Relaxed point defects in CdZn2Sn3N6 (Pna21)

Each is one defect in a periodic cell, named by the atoms that it adds and removes. Nearby atoms may have rearranged, and its site needn't be the most stable one. Unless it was free, the lattice is the bulk crystal's, which may come from another functional.

Zn in place of one N atom (Cd8N47Sn24Zn17, charge +1, atomic moments summing to 1.4 μB), loosely relaxed in r2SCAN+rVV10:
96
Lattice="0 6.8504 -5.5429 0 6.8504 5.5429 17.7362 0 0" pbc="T T T"
N 3.557 5.928 -3.539
N 9.468 5.915 -3.467
N 12.417 7.546 -3.463
N 0.303 7.732 -3.497
N 8.953 9.248 -3.468
N 15.243 9.391 -3.47
Zn 6.967 8.419 -3.38
N 6.43 4.322 -3.267
N 15.275 5.946 -3.293
Sn 14.311 4.207 -2.764
Sn 2.47 4.335 -2.789
Sn 11.446 5.885 -2.764
Sn 17.26 5.963 -2.786
Sn 5.482 6.117 -2.794
Cd 2.458 7.729 -2.808
Zn 14.347 7.683 -2.77
Cd 11.332 9.354 -2.773
Zn 17.194 9.436 -2.785
Sn 8.394 4.266 -2.731
Zn 5.196 9.798 -2.594
Zn 8.963 7.474 -2.417
N 5.325 2.511 -0.853
N 14.25 0.932 -0.752
N 17.226 2.6 -0.725
N 14.174 4.136 -0.708
N 8.559 4.246 -0.671
N 2.459 4.314 -0.713
N 11.36 5.956 -0.687
N 17.408 5.976 -0.73
N 5.309 6.131 -0.709
N 14.244 7.783 -0.748
N 5.339 9.395 -0.68
N 17.227 9.448 -0.724
N 14.193 10.991 -0.717
N 8.542 11.124 -0.674
N 2.453 11.161 -0.713
N 11.361 12.802 -0.666
N 8.427 7.643 -0.556
N 2.434 7.746 -0.555
N 2.445 0.9 -0.513
N 11.321 9.359 -0.53
N 11.312 2.501 -0.441
Sn 6.362 0.85 -0.202
Sn 12.363 0.784 0.021
Sn 0.461 0.897 -0.011
Sn 9.316 2.444 -0.017
Sn 3.45 2.63 -0.029
Sn 15.278 2.551 -0.003
Zn 12.277 4.243 0.016
Zn 0.509 4.27 -0.029
Cd 6.38 4.295 -0.045
Zn 3.378 6.021 -0.047
Cd 15.272 5.95 -0.01
Sn 12.351 7.648 0.015
Sn 0.458 7.74 -0.019
Sn 6.392 7.74 -0.042
Sn 15.279 9.4 -0.008
Sn 3.4 9.465 0.013
Zn 0.501 11.12 -0.014
Zn 12.301 11.084 -0.013
Cd 6.387 11.229 0.044
Zn 9.409 12.842 -0.006
Cd 15.278 12.802 -0.003
Zn 3.391 12.863 -0.021
Zn 9.44 5.906 0.069
Sn 9.373 9.4 0.079
N 3.483 2.742 2.04
N 0.444 4.262 2.036
N 12.329 4.323 2.042
N 3.428 5.927 1.975
N 0.291 7.724 2.038
N 6.387 7.758 2.033
N 0.508 11.117 2.047
N 12.408 11.122 2.013
N 9.384 5.939 2.093
N 12.41 7.547 2.071
N 9.219 9.37 2.118
N 15.274 9.378 2.07
N 3.5 9.556 2.055
N 6.4 4.364 2.213
N 15.246 5.948 2.242
Sn 5.34 6.088 2.668
Zn 8.343 7.636 2.698
Zn 5.415 9.467 2.683
Sn 14.257 4.224 2.771
Sn 2.378 4.333 2.751
Sn 8.357 4.297 2.821
Sn 11.341 5.957 2.801
Sn 17.224 5.97 2.758
Zn 14.335 7.685 2.765
Cd 2.421 7.752 2.778
Cd 11.362 9.347 2.84
Zn 17.223 9.442 2.755
N 5.266 6.095 4.719
N 8.391 7.605 4.744
N 17.414 5.981 4.813

Zn in place of one N atom (Cd8N47Sn24Zn17, charge +3), loosely relaxed in r2SCAN+rVV10:
96
Lattice="0 6.8504 -5.5429 0 6.8504 5.5429 17.7362 0 0" pbc="T T T"
N 3.517 5.932 -3.554
N 12.412 7.547 -3.471
N 0.293 7.73 -3.519
N 8.879 9.262 -3.456
N 15.239 9.392 -3.483
N 9.478 5.923 -3.449
Zn 7.037 8.433 -3.383
N 15.269 5.945 -3.311
N 6.436 4.362 -3.241
Sn 14.319 4.2 -2.78
Sn 2.446 4.312 -2.802
Sn 11.476 5.878 -2.759
Sn 17.25 5.961 -2.804
Sn 5.386 6.07 -2.773
Cd 2.407 7.73 -2.803
Zn 14.355 7.682 -2.783
Zn 17.185 9.431 -2.798
Sn 8.416 4.287 -2.703
Cd 11.42 9.364 -2.747
Zn 5.13 9.816 -2.594
Zn 9.06 7.491 -2.397
N 5.348 2.52 -0.782
N 14.242 7.786 -0.764
N 17.227 2.598 -0.743
N 14.177 4.136 -0.725
N 2.468 4.312 -0.728
N 11.356 5.966 -0.686
N 17.418 5.975 -0.749
N 5.316 6.155 -0.714
N 5.373 9.352 -0.717
N 17.23 9.449 -0.741
N 14.189 10.994 -0.735
N 2.465 11.147 -0.721
N 11.351 12.81 -0.666
N 8.552 4.266 -0.645
N 2.439 7.741 -0.555
N 8.402 7.666 -0.578
N 8.537 11.131 -0.646
N 2.447 0.893 -0.541
N 11.313 9.36 -0.527
N 11.313 2.508 -0.43
Sn 6.348 0.832 -0.288
Zn 3.352 6.019 -0.051
Sn 12.375 0.785 0.015
Sn 0.45 0.893 -0.032
Sn 9.34 2.479 0.006
Sn 3.416 2.622 -0.03
Sn 15.278 2.553 -0.014
Zn 0.488 4.267 -0.045
Cd 6.397 4.331 -0.028
Zn 12.299 4.253 0.01
Cd 15.275 5.953 -0.034
Sn 0.447 7.74 -0.031
Sn 6.406 7.727 0.019
Sn 12.365 7.651 0.018
Sn 15.279 9.403 -0.026
Sn 3.408 9.451 -0.002
Zn 0.488 11.115 -0.025
Zn 12.311 11.093 -0.018
Zn 9.436 12.83 0.028
Cd 15.281 12.801 -0.02
Zn 3.347 12.856 -0.031
Zn 9.462 5.925 0.079
Sn 9.382 9.405 0.099
Cd 6.397 11.184 0.064
N 3.46 2.728 2.032
N 0.437 4.26 2.016
N 12.327 4.337 2.031
N 3.436 5.908 1.97
N 0.302 7.722 2.026
N 3.542 9.561 2.045
N 0.506 11.109 2.031
N 12.406 11.113 2.003
N 9.379 5.968 2.109
N 12.406 7.562 2.072
N 6.383 7.724 2.096
N 9.189 9.37 2.141
N 15.276 9.373 2.051
N 6.408 4.311 2.239
N 15.243 5.957 2.217
Sn 2.348 4.325 2.747
Sn 5.319 6.04 2.689
Sn 17.216 5.972 2.742
Zn 8.358 7.64 2.741
Zn 17.213 9.431 2.742
Zn 5.419 9.476 2.713
Sn 14.27 4.232 2.755
Sn 11.359 5.968 2.804
Zn 14.341 7.688 2.755
Cd 2.416 7.752 2.752
Cd 11.368 9.353 2.846
Sn 8.381 4.329 2.854
N 17.423 5.973 4.794
N 5.267 6.062 4.757
N 8.364 7.616 4.837
N 14.251 7.783 4.778

Zn in place of one N atom (Cd8N47Sn24Zn17, charge -1), loosely relaxed in r2SCAN+rVV10:
96
Lattice="0 6.8504 -5.5429 0 6.8504 5.5429 17.7362 0 0" pbc="T T T"
N 3.596 5.944 -3.531
N 9.465 5.928 -3.485
N 12.43 7.558 -3.465
N 0.312 7.747 -3.48
N 8.988 9.237 -3.481
N 15.253 9.404 -3.461
Zn 6.902 8.343 -3.39
N 6.436 4.348 -3.299
N 15.283 5.963 -3.279
Sn 14.307 4.227 -2.755
Sn 8.393 4.269 -2.751
Sn 2.489 4.369 -2.787
Sn 11.429 5.907 -2.772
Sn 17.27 5.979 -2.77
Cd 2.492 7.74 -2.815
Zn 14.343 7.7 -2.764
Cd 11.29 9.36 -2.79
Zn 17.204 9.452 -2.773
Sn 5.531 6.154 -2.744
Zn 5.219 9.823 -2.588
Zn 8.894 7.478 -2.423
N 5.297 2.558 -0.946
N 14.255 0.947 -0.747
N 17.228 2.612 -0.714
N 8.575 4.248 -0.691
N 14.182 4.152 -0.699
N 2.446 4.33 -0.709
N 11.381 5.96 -0.694
N 17.405 5.994 -0.712
N 5.294 6.111 -0.653
N 14.25 7.8 -0.739
N 5.332 9.424 -0.674
N 17.233 9.469 -0.711
N 14.207 11.01 -0.71
N 8.552 11.129 -0.691
N 2.456 11.191 -0.706
N 11.374 12.811 -0.67
N 2.431 7.759 -0.561
N 2.457 0.918 -0.49
N 11.318 2.513 -0.457
N 8.467 7.633 -0.525
N 11.341 9.378 -0.534
Sn 6.365 0.926 -0.192
Cd 6.391 4.275 -0.054
Sn 6.407 7.748 -0.092
Sn 12.358 0.8 0.018
Sn 0.479 0.916 0.004
Sn 9.307 2.431 -0.036
Sn 15.28 2.565 0.004
Sn 3.478 2.658 -0.04
Zn 12.272 4.246 0.018
Zn 0.518 4.282 -0.021
Zn 3.381 6.031 -0.03
Cd 15.269 5.967 0.004
Sn 12.346 7.66 0.013
Sn 0.467 7.757 -0.01
Sn 15.284 9.415 0.001
Sn 3.4 9.483 0.007
Zn 0.52 11.144 0
Zn 12.303 11.098 -0.014
Cd 6.392 11.282 0.018
Cd 15.281 12.821 0.01
Zn 3.448 12.882 -0.015
Zn 9.395 12.862 -0.034
Zn 9.449 5.9 0.062
Sn 9.381 9.407 0.062
N 3.497 2.764 2.039
N 0.451 4.275 2.047
N 12.343 4.326 2.043
N 3.418 5.953 1.989
N 0.293 7.74 2.048
N 6.393 7.792 1.987
N 3.47 9.572 2.042
N 12.414 11.144 2.013
N 9.39 5.922 2.079
N 12.417 7.547 2.071
N 9.241 9.385 2.098
N 15.277 9.395 2.081
N 0.51 11.136 2.059
N 6.406 4.373 2.199
N 15.258 5.961 2.256
Sn 5.363 6.121 2.638
Zn 5.415 9.498 2.624
Zn 8.347 7.642 2.659
Sn 14.259 4.236 2.776
Sn 8.361 4.268 2.799
Sn 2.395 4.352 2.758
Sn 11.333 5.955 2.795
Sn 17.236 5.984 2.77
Zn 14.331 7.698 2.769
Cd 2.434 7.773 2.802
Cd 11.362 9.357 2.83
Zn 17.233 9.462 2.765
N 5.285 6.144 4.682
N 8.412 7.613 4.675
N 17.418 6.004 4.828

Zn in place of one Sn atom (Cd8N48Sn23Zn17, charge -1, atomic moments summing to 0.8 μB), loosely relaxed in r2SCAN+rVV10:
96
Lattice="0 6.8504 -5.5429 0 6.8504 5.5429 17.7362 0 0" pbc="T T T"
N 12.346 4.38 -3.509
N 3.483 5.888 -3.529
N 9.364 6.019 -3.481
N 12.42 7.59 -3.473
N 0.303 7.731 -3.477
N 6.393 7.739 -3.497
N 6.398 4.295 -3.296
N 15.283 5.971 -3.273
Sn 2.48 4.269 -2.77
Sn 8.383 4.317 -2.77
Sn 14.248 4.262 -2.759
Sn 11.311 6.003 -2.773
Sn 17.27 5.955 -2.766
Sn 5.417 6.068 -2.831
Cd 2.473 7.718 -2.778
Zn 8.288 7.697 -2.817
Zn 14.331 7.711 -2.768
Zn 5.492 9.399 -2.808
Cd 11.314 9.405 -2.773
Zn 17.205 9.446 -2.77
N 5.406 2.398 -0.768
N 5.333 6.083 -0.75
N 5.405 9.345 -0.756
N 14.246 0.959 -0.736
N 17.228 2.599 -0.703
N 14.182 4.172 -0.699
N 2.49 4.253 -0.688
N 8.556 4.291 -0.711
N 11.356 6 -0.691
N 17.434 5.972 -0.704
N 8.373 7.669 -0.723
N 14.252 7.806 -0.737
N 17.236 9.446 -0.701
N 14.184 11.018 -0.698
N 2.483 11.123 -0.703
N 8.565 11.151 -0.721
N 11.355 12.846 -0.685
N 17.421 12.823 -0.701
N 2.444 0.87 -0.522
N 11.308 2.554 -0.497
N 2.471 7.723 -0.518
N 11.32 9.399 -0.509
Zn 6.448 0.836 -0.001
Sn 12.33 0.841 0.008
Sn 0.476 0.896 0.005
Sn 9.29 2.479 -0.01
Sn 3.523 2.556 -0.008
Sn 15.272 2.579 0.006
Cd 6.387 4.239 -0.003
Zn 0.549 4.257 -0.001
Zn 12.254 4.28 0.005
Zn 3.436 5.975 -0.02
Zn 9.388 6.004 -0.009
Cd 15.282 5.979 0.01
Sn 0.492 7.744 0.002
Sn 6.409 7.687 -0.03
Sn 12.339 7.687 0.012
Sn 3.5 9.446 -0.009
Sn 9.326 9.378 -0.001
Sn 15.278 9.428 0.006
Zn 0.546 11.113 -0.002
Zn 12.259 11.137 0.003
Cd 6.408 11.224 -0.017
Cd 15.271 12.832 0.012
Zn 3.441 12.852 -0.023
Zn 9.352 12.896 -0.016
N 12.351 4.387 2.034
N 3.501 5.894 2.009
N 6.392 7.703 2.045
N 9.187 2.553 2.06
N 15.248 2.58 2.087
N 3.552 2.675 2.055
N 0.504 4.254 2.068
N 9.37 6.025 2.055
N 12.417 7.595 2.072
N 0.306 7.731 2.062
N 9.172 9.396 2.059
N 15.248 9.429 2.086
N 3.556 9.525 2.053
N 0.509 11.1 2.069
N 6.409 4.323 2.25
N 15.283 5.974 2.268
Sn 2.48 4.275 2.755
Sn 8.391 4.318 2.761
Sn 14.251 4.265 2.784
Sn 5.404 6.046 2.812
Sn 11.314 6.005 2.78
Sn 17.269 5.958 2.78
Cd 2.472 7.714 2.767
Zn 8.316 7.69 2.816
Zn 14.33 7.712 2.776
Zn 5.485 9.391 2.783
Cd 11.307 9.403 2.79
Zn 17.204 9.444 2.772
N 5.309 6.181 4.846
N 8.348 7.651 4.833

Sn in place of one N atom (Cd8N47Sn25Zn16, charge +1), relaxed in r2SCAN+rVV10:
96
Lattice="0 6.8504 -5.5429 0 6.8504 5.5429 17.7362 0 0" pbc="T T T"
N 3.54 5.883 -3.518
N 9.475 5.914 -3.485
N 12.425 7.54 -3.477
N 0.318 7.733 -3.475
N 9.032 9.249 -3.485
N 15.246 9.385 -3.472
N 6.454 4.238 -3.301
N 15.276 5.949 -3.293
Sn 6.767 8.303 -3.317
Sn 14.32 4.207 -2.765
Sn 2.428 4.311 -2.761
Sn 11.458 5.876 -2.782
Sn 17.256 5.97 -2.775
Cd 2.49 7.727 -2.802
Zn 14.348 7.682 -2.774
Cd 11.351 9.353 -2.786
Zn 17.195 9.433 -2.775
Sn 8.406 4.259 -2.738
Sn 5.442 5.929 -2.711
Zn 5.158 9.984 -2.499
Zn 9.029 7.475 -2.403
N 5.311 2.543 -0.91
N 14.247 7.78 -0.754
N 17.226 2.592 -0.719
N 14.184 4.132 -0.711
N 8.561 4.241 -0.678
N 2.438 4.303 -0.688
N 11.37 5.95 -0.707
N 17.4 5.972 -0.721
N 17.225 9.447 -0.717
N 14.201 10.99 -0.721
N 8.548 11.128 -0.699
N 2.441 11.167 -0.698
N 11.37 12.799 -0.677
N 5.28 6.097 -0.636
N 2.419 7.745 -0.554
N 5.299 9.435 -0.607
N 2.452 0.901 -0.471
N 11.335 2.502 -0.462
N 8.441 7.644 -0.546
N 11.332 9.359 -0.544
Sn 6.391 0.88 -0.322
Sn 9.339 2.438 -0.05
Sn 6.377 7.751 -0.074
Sn 12.372 0.782 0.008
Sn 0.465 0.898 0.011
Sn 15.279 2.545 -0.004
Sn 3.47 2.635 -0.02
Zn 12.29 4.241 0.009
Zn 0.491 4.263 -0.013
Cd 6.385 4.265 -0.008
Cd 15.268 5.949 -0.005
Zn 3.338 6.017 -0.022
Sn 12.353 7.644 0.002
Sn 0.449 7.735 -0.012
Sn 15.279 9.396 -0.009
Sn 3.364 9.465 0.043
Zn 0.491 11.123 -0.005
Zn 12.309 11.082 -0.024
Cd 6.398 11.273 0.027
Cd 15.279 12.799 -0.001
Zn 3.405 12.859 -0.007
Zn 9.411 12.85 -0.034
Zn 9.451 5.898 0.055
Sn 9.383 9.412 0.062
N 0.432 4.261 2.049
N 12.345 4.319 2.032
N 3.391 5.938 1.994
N 0.277 7.724 2.045
N 6.406 7.789 2.003
N 12.424 11.118 1.999
N 3.501 2.757 2.057
N 9.411 5.925 2.069
N 12.42 7.538 2.057
N 9.258 9.387 2.096
N 15.269 9.374 2.067
N 3.454 9.54 2.079
N 0.481 11.114 2.055
N 6.404 4.481 2.223
N 15.246 5.947 2.243
Sn 5.316 6.16 2.635
Zn 8.381 7.641 2.637
Zn 5.395 9.45 2.64
Sn 14.267 4.22 2.768
Sn 2.363 4.332 2.767
Sn 8.358 4.305 2.797
Sn 11.354 5.949 2.791
Sn 17.218 5.972 2.769
Cd 2.389 7.747 2.822
Zn 14.337 7.683 2.76
Cd 11.387 9.341 2.823
Zn 17.21 9.439 2.761
N 5.259 6.118 4.688
N 8.429 7.614 4.672
N 17.415 5.988 4.823
N 14.257 7.777 4.784

Sn in place of one N atom (Cd8N47Sn25Zn16, charge +3), loosely relaxed in r2SCAN+rVV10:
96
Lattice="0 6.8504 -5.5429 0 6.8504 5.5429 17.7362 0 0" pbc="T T T"
N 3.551 5.913 -3.526
N 9.457 5.945 -3.461
N 12.42 7.543 -3.482
N 0.294 7.731 -3.506
Sn 6.836 8.478 -3.521
N 8.912 9.23 -3.473
N 15.239 9.389 -3.486
N 6.444 4.382 -3.251
N 15.265 5.951 -3.313
Sn 14.316 4.209 -2.78
Sn 2.42 4.323 -2.775
Sn 11.461 5.889 -2.774
Sn 17.241 5.967 -2.795
Cd 2.421 7.72 -2.824
Zn 14.354 7.684 -2.783
Cd 11.441 9.356 -2.755
Zn 17.177 9.426 -2.79
Sn 8.417 4.289 -2.718
Sn 5.368 6.012 -2.606
Zn 8.997 7.468 -2.351
Zn 5 9.85 -2.366
N 5.285 2.607 -0.949
N 14.246 7.79 -0.765
N 17.235 2.592 -0.741
N 14.191 4.138 -0.727
N 8.564 4.247 -0.657
N 2.443 4.313 -0.703
N 11.368 5.961 -0.7
N 17.407 5.97 -0.741
N 17.233 9.45 -0.735
N 14.197 10.998 -0.734
N 8.545 11.139 -0.652
N 2.471 11.158 -0.708
N 11.363 12.809 -0.67
Sn 6.399 0.935 -0.558
N 5.299 6.122 -0.553
N 2.421 7.732 -0.572
N 2.463 0.889 -0.488
N 8.427 7.664 -0.512
N 5.34 9.398 -0.538
N 11.329 9.366 -0.539
N 11.348 2.514 -0.437
Sn 12.39 0.783 0.007
Sn 0.459 0.893 -0.016
Sn 9.369 2.45 -0.047
Sn 3.443 2.634 -0.041
Sn 15.286 2.552 -0.017
Zn 0.478 4.262 -0.034
Cd 6.411 4.276 -0.036
Zn 12.315 4.256 0.004
Zn 3.306 6.018 -0.013
Cd 15.27 5.957 -0.028
Sn 12.365 7.649 0.008
Sn 0.437 7.734 -0.026
Sn 6.417 7.739 0.041
Sn 15.281 9.407 -0.023
Zn 0.488 11.12 -0.016
Zn 12.319 11.098 -0.021
Cd 15.288 12.803 -0.018
Zn 3.409 12.858 -0.022
Zn 9.434 12.854 0.002
Zn 9.48 5.899 0.061
Sn 3.341 9.442 0.053
Sn 9.401 9.42 0.088
Cd 6.408 11.283 0.073
N 3.48 2.736 2.041
N 0.414 4.255 2.025
N 12.341 4.333 2.024
N 3.393 5.893 1.994
N 0.304 7.723 2.032
N 0.49 11.118 2.036
N 12.404 11.124 1.999
N 9.412 5.916 2.074
N 12.407 7.561 2.063
N 6.403 7.675 2.122
N 9.217 9.396 2.118
N 15.274 9.378 2.053
N 3.456 9.548 2.072
N 15.241 5.962 2.22
N 6.425 4.138 2.258
Sn 5.309 5.974 2.624
Zn 5.37 9.51 2.612
Sn 17.211 5.979 2.75
Zn 8.446 7.625 2.654
Zn 17.212 9.434 2.745
Sn 14.278 4.231 2.756
Sn 2.318 4.31 2.761
Sn 11.377 5.96 2.803
Cd 2.404 7.73 2.809
Zn 14.34 7.694 2.752
Cd 11.384 9.357 2.839
Sn 8.42 4.309 2.857
N 5.292 6.097 4.682
N 8.463 7.614 4.69
N 17.43 5.977 4.799
N 14.264 7.782 4.772

Sn in place of one N atom (Cd8N47Sn25Zn16, charge +5), loosely relaxed in r2SCAN+rVV10:
96
Lattice="0 6.8504 -5.5429 0 6.8504 5.5429 17.7362 0 0" pbc="T T T"
Sn 1.766 7.575 -3.774
N 3.335 6.038 -3.455
N 9.34 5.999 -3.532
N 12.398 7.601 -3.548
N 3.071 9.247 -3.479
N 0.485 4.324 -3.448
N 6.366 7.629 -3.445
N 6.419 4.174 -3.34
N 15.294 6.032 -3.299
Sn 8.438 4.28 -2.8
Sn 14.186 4.298 -2.802
Sn 5.469 5.867 -2.849
Sn 11.304 6.021 -2.829
Zn 8.391 7.638 -2.78
Zn 14.26 7.743 -2.82
Cd 11.292 9.388 -2.819
Zn 5.874 9.394 -2.699
Sn 2.388 4.347 -2.637
Sn 17.192 5.94 -2.641
Zn 16.988 9.649 -2.627
Cd 3.775 7.821 -1.867
N 17.144 2.764 -0.793
N 14.14 4.204 -0.752
N 11.317 6.011 -0.756
N 5.239 6.123 -0.776
N 14.206 7.834 -0.814
N 8.565 11.136 -0.759
N 14.161 11.07 -0.757
N 5.377 2.444 -0.659
N 8.527 4.292 -0.743
N 8.336 7.665 -0.733
N 5.304 9.253 -0.716
N 11.305 2.558 -0.581
N 2.427 4.276 -0.583
N 17.439 6.05 -0.599
N 11.311 9.412 -0.572
N 17.209 9.479 -0.646
N 2.427 11.143 -0.601
N 2.31 0.864 -0.319
Sn 12.312 0.842 -0.058
Zn 12.203 4.302 -0.065
Zn 9.4 5.998 -0.05
N 2.498 7.797 -0.064
Zn 12.225 11.156 -0.061
Zn 3.438 12.802 -0.094
Sn 6.453 0.822 0.02
Sn 9.341 2.519 -0.04
Sn 3.484 2.607 -0.004
Sn 15.189 2.609 -0.031
Zn 0.486 4.267 0.047
Cd 6.437 4.311 -0.016
Cd 15.16 6.02 -0.049
Sn 12.298 7.689 -0.047
Sn 9.349 9.366 -0.033
Sn 15.164 9.45 -0.038
Cd 6.492 11.097 -0.044
Zn 0.468 11.195 0.041
Zn 9.407 12.849 -0.045
Cd 15.224 12.862 -0.009
Sn 6.439 7.641 0.05
Sn 0.463 7.828 0.113
Zn 3.421 5.866 0.157
Sn 3.502 9.627 0.27
N 9.128 2.507 2.014
N 12.271 4.377 1.956
N 9.344 6.037 2.004
N 12.393 7.608 2.006
N 9.146 9.354 2.019
N 15.175 9.461 2.024
N 12.321 11.254 1.956
N 15.237 2.592 2.052
N 0.44 4.18 2.077
N 3.507 5.679 2.149
N 6.318 7.643 2.114
N 6.447 4.276 2.236
N 15.16 5.985 2.18
N 0.294 7.715 2.284
N 3.553 9.629 2.309
Cd 2.617 7.628 2.521
Zn 17.03 9.629 2.634
Sn 8.472 4.316 2.727
Sn 14.137 4.269 2.733
Sn 17.094 5.839 2.656
Sn 11.301 6.029 2.718
Zn 14.262 7.742 2.736
Cd 11.314 9.414 2.717
Sn 5.429 5.933 2.848
Zn 8.343 7.665 2.759
Sn 2.345 4.166 2.875
Zn 5.527 9.353 2.865
Sn 0.344 7.843 4.563
N 17.365 5.957 4.728
N 11.33 6.008 4.791
N 8.355 7.658 4.805
N 14.241 7.824 4.752
N 5.321 6.075 4.901

Sn in place of one N atom (Cd8N47Sn25Zn16, charge -1), loosely relaxed in r2SCAN+rVV10:
96
Lattice="0 6.8504 -5.5429 0 6.8504 5.5429 17.7362 0 0" pbc="T T T"
N 3.38 5.775 -3.516
N 9.5 5.978 -3.487
N 12.455 7.566 -3.478
N 0.313 7.729 -3.46
N 15.255 9.411 -3.454
N 6.409 4.212 -3.305
N 15.283 5.968 -3.271
Sn 6.546 7.942 -3.331
Sn 2.349 4.196 -2.753
Sn 14.313 4.228 -2.754
Sn 8.376 4.357 -2.761
Sn 11.437 5.927 -2.776
Sn 17.261 5.963 -2.76
Cd 2.508 7.693 -2.807
Zn 14.349 7.702 -2.761
Cd 11.433 9.41 -2.762
Zn 17.196 9.431 -2.759
Sn 5.267 5.824 -2.675
Zn 8.845 7.651 -2.575
Zn 5.221 9.83 -2.577
N 5.314 2.509 -0.934
N 14.26 0.945 -0.742
N 17.231 2.577 -0.7
N 2.429 4.241 -0.68
N 14.209 4.15 -0.699
N 8.576 4.295 -0.702
N 11.397 5.975 -0.699
N 17.411 5.964 -0.703
N 14.25 7.799 -0.739
N 17.225 9.435 -0.703
N 14.219 11.015 -0.709
N 2.43 11.127 -0.69
N 8.557 11.176 -0.712
N 11.379 12.829 -0.681
N 17.417 12.834 -0.7
N 5.269 6.025 -0.581
N 2.427 7.715 -0.555
N 8.49 7.679 -0.573
N 5.326 9.41 -0.623
N 2.464 0.865 -0.456
N 11.349 2.539 -0.499
N 11.353 9.403 -0.516
Sn 6.409 0.84 -0.339
Sn 6.417 7.707 -0.128
Sn 12.356 0.821 0.009
Sn 0.482 0.889 0.029
Sn 9.349 2.503 -0.014
Sn 3.502 2.592 0.006
Sn 15.283 2.557 0.015
Zn 0.497 4.249 0.014
Cd 6.422 4.199 -0.004
Zn 12.295 4.265 0.01
Zn 3.324 5.972 -0.014
Zn 9.454 5.964 0.028
Cd 15.269 5.973 0.01
Sn 0.466 7.731 0.001
Sn 12.345 7.677 0.015
Sn 3.4 9.434 0.024
Sn 9.378 9.447 0.043
Sn 15.277 9.412 0.006
Zn 0.493 11.111 0.007
Zn 12.311 11.126 -0.009
Cd 6.403 11.262 0.013
Zn 3.427 12.812 -0.007
Cd 15.276 12.826 0.024
Zn 9.405 12.899 -0.021
N 12.4 4.395 2.023
N 3.386 5.895 1.994
N 6.405 7.735 1.969
N 12.435 11.168 2.01
N 9.321 2.593 2.062
N 3.457 2.742 2.069
N 0.412 4.264 2.067
N 9.407 5.99 2.058
N 12.409 7.586 2.07
N 0.298 7.722 2.059
N 15.258 9.386 2.08
N 3.445 9.48 2.066
N 9.22 9.464 2.08
N 0.41 11.075 2.062
N 6.432 4.398 2.221
N 15.261 5.989 2.258
Sn 5.338 6.077 2.586
Zn 8.39 7.698 2.629
Zn 5.405 9.389 2.615
Sn 2.356 4.305 2.778
Sn 8.401 4.31 2.769
Sn 14.288 4.26 2.78
Sn 11.341 5.984 2.783
Sn 17.228 5.98 2.787
Cd 2.422 7.691 2.842
Zn 14.312 7.706 2.775
Cd 11.34 9.397 2.798
Zn 17.184 9.409 2.781
N 5.252 6.085 4.635
N 8.46 7.676 4.656

Sn in place of one N atom (Cd8N47Sn25Zn16, charge +2, atomic moments summing to 0.7 μB), relaxed in r2SCAN+rVV10:
96
Lattice="0 6.8504 -5.5429 0 6.8504 5.5429 17.7362 0 0" pbc="T T T"
N 3.553 5.899 -3.519
N 9.475 5.923 -3.474
N 12.418 7.546 -3.476
N 0.31 7.731 -3.49
N 8.925 9.225 -3.475
N 15.243 9.386 -3.478
Sn 6.812 8.272 -3.395
N 6.455 4.293 -3.288
N 15.271 5.95 -3.302
Sn 14.321 4.206 -2.773
Sn 2.426 4.311 -2.775
Sn 11.468 5.877 -2.78
Sn 17.25 5.97 -2.783
Cd 2.463 7.729 -2.815
Zn 14.349 7.683 -2.778
Cd 11.367 9.353 -2.778
Zn 17.189 9.43 -2.784
Sn 8.415 4.27 -2.728
Sn 5.404 5.929 -2.637
Zn 5.134 9.929 -2.486
Zn 9.039 7.455 -2.359
N 5.296 2.584 -0.929
N 14.247 7.785 -0.759
N 17.229 2.593 -0.729
N 14.186 4.135 -0.719
N 8.561 4.248 -0.667
N 2.44 4.309 -0.701
N 11.371 5.958 -0.705
N 17.404 5.972 -0.729
N 17.229 9.448 -0.726
N 14.198 10.993 -0.727
N 8.544 11.134 -0.677
N 2.457 11.164 -0.702
N 11.364 12.805 -0.673
N 5.289 6.104 -0.584
N 2.423 7.741 -0.566
N 5.332 9.412 -0.613
N 2.455 0.899 -0.481
N 8.437 7.657 -0.523
N 11.328 9.364 -0.546
Sn 6.389 0.921 -0.419
N 11.33 2.51 -0.438
Sn 12.376 0.784 0.01
Sn 0.461 0.895 -0.003
Sn 9.34 2.443 -0.044
Sn 15.282 2.548 -0.009
Sn 3.455 2.638 -0.026
Zn 12.302 4.25 0.008
Zn 0.484 4.263 -0.022
Cd 6.402 4.263 0.002
Zn 3.319 6.019 -0.014
Cd 15.269 5.952 -0.014
Sn 0.447 7.736 -0.019
Sn 6.398 7.745 -0.023
Sn 12.36 7.651 0.005
Sn 15.281 9.401 -0.015
Sn 3.369 9.455 0.027
Zn 0.49 11.121 -0.012
Zn 12.314 11.09 -0.024
Cd 6.396 11.28 0.038
Cd 15.282 12.801 -0.009
Zn 3.404 12.863 -0.013
Zn 9.419 12.854 -0.018
Zn 9.47 5.899 0.06
Sn 9.392 9.422 0.079
N 0.428 4.258 2.039
N 12.335 4.322 2.031
N 3.388 5.926 1.997
N 0.287 7.724 2.038
N 0.486 11.117 2.045
N 12.418 11.115 1.997
N 3.499 2.753 2.052
N 9.411 5.924 2.072
N 12.414 7.549 2.061
N 6.4 7.754 2.052
N 9.243 9.389 2.111
N 15.272 9.374 2.061
N 3.465 9.546 2.058
N 6.411 4.389 2.246
N 15.242 5.95 2.234
Sn 5.306 6.099 2.635
Zn 8.4 7.634 2.644
Zn 5.39 9.47 2.623
Sn 14.268 4.221 2.762
Sn 2.347 4.325 2.765
Sn 8.377 4.316 2.825
Sn 11.363 5.956 2.796
Sn 17.215 5.974 2.759
Cd 2.394 7.75 2.812
Zn 14.34 7.686 2.757
Cd 11.386 9.348 2.839
Zn 17.21 9.437 2.754
N 5.271 6.123 4.694
N 8.437 7.615 4.678
N 17.421 5.982 4.812
N 14.256 7.78 4.78
